Relaxed surfaces of Sc4Te5S (C2/m)

Miller indices refer to the conventional cell with roughly a = 17.6 Å, b = 4.0 Å, c = 8.2 Å, beta = 102.4°. A slab's termination, or an adsorbate's site, needn't be the most stable one. Unless it was free, the lattice is the bulk crystal's, which may come from another functional.

A (100) slab (2 S, 8 Sc and 10 Te atoms), relaxed in r2SCAN+rVV10:
20
Lattice="3.977 0 0 0 8.124 0 0 0 29.1269" pbc="T T F"
Te 0 0.109 7.415
Te 0 4.129 7.414
Sc 1.989 2.124 7.751
Sc 0 0.139 10.246
Te 1.989 6.197 10.239
S 1.989 2.112 10.334
Sc 0 4.108 10.271
Te 0 0.07 13.116
Sc 1.989 2.186 13.077
Te 0 4.206 13.089
Te 1.989 2.231 16.011
Te 1.989 6.219 16.038
Sc 0 0.115 16.05
S 0 0.19 18.793
Sc 1.989 2.163 18.881
Te 0 4.228 18.888
Sc 1.989 6.317 18.856
Sc 0 0.177 21.376
Te 1.989 2.192 21.712
Te 1.989 6.296 21.713

A (001) slab (4 S, 16 Sc and 20 Te atoms), relaxed in r2SCAN+rVV10:
40
Lattice="7.9541 0 0 1.9885 8.764 0 0 0 30.7445" pbc="T T F"
Te 1.98 8.714 7.629
Te 2.027 3.082 8.668
Te 5.936 3.114 8.654
Sc 1.76 0.48 9.648
Sc 6.189 0.512 9.637
Te 4.009 6.429 9.98
Te 7.92 6.455 9.956
Sc 7.947 3.668 10.626
Sc 3.989 3.522 10.672
S 3.981 0.887 11.422
S 7.951 0.909 11.496
Sc 5.96 6.987 12.037
Sc 1.998 6.9 12.065
Te 1.976 4.094 12.697
Te 5.982 4.102 12.713
Sc 5.933 1.31 13.342
Sc 2.021 1.292 13.371
Te 3.975 7.335 14.04
Te 7.958 7.357 14.03
Te 3.975 1.812 15.385
Te 7.956 1.786 15.36
Te 1.99 5.027 16.705
Te 5.961 5.006 16.714
Sc 1.956 2.307 17.373
Sc 5.998 2.289 17.402
Te 3.99 8.268 18.047
Te 7.938 8.26 18.031
Sc 7.959 5.376 18.707
Sc 3.968 5.462 18.68
S 3.98 2.689 19.248
S 7.95 2.712 19.323
Sc 7.942 0.077 20.073
Sc 5.973 8.694 20.119
Te 1.957 5.933 20.765
Te 6 5.907 20.789
Sc 2.217 3.118 21.096
Sc 5.742 3.087 21.107
Te 1.95 0.516 22.077
Te 5.995 0.484 22.091
Te 3.986 3.649 23.115
